Relaxed crystal structures

Mn5AlB4 (Pmmm), relaxed in r2SCAN:
{"group": "Pmmm", "cell": {"a": 2.974, "b": 11.063, "c": 2.933}, "sites": [["Al", "1a", 0, 0, 0], ["Mn", "2p", 0.5, 0.1456, 0.5], ["Mn", "2n", 0, 0.3573, 0.5], ["Mn", "1f", 0.5, 0.5, 0], ["B", "2m", 0, 0.2071, 0], ["B", "2o", 0.5, 0.2938, 0]]}

Mn3Al2B4 (Immm), relaxed in r2SCAN:
{"group": "Immm", "cell": {"a": 2.98, "b": 19.347, "c": 2.998}, "sites": [["Mn", "2a", 0, 0, 0], ["Mn", "4h", 0, 0.128, 0.5], ["B", "4g", 0, 0.4546, 0], ["B", "4h", 0, 0.4094, 0.5], ["Al", "4h", 0, 0.2931, 0.5]]}

Mn4AlB5 (Pmmm), relaxed in r2SCAN:
{"group": "Pmmm", "cell": {"a": 2.965, "b": 10.162, "c": 2.898}, "sites": [["Al", "1a", 0, 0, 0], ["Mn", "2p", 0.5, 0.1582, 0.5], ["Mn", "2n", 0, 0.384, 0.5], ["B", "1f", 0.5, 0.5, 0], ["B", "2m", 0, 0.2229, 0], ["B", "2o", 0.5, 0.3206, 0]]}
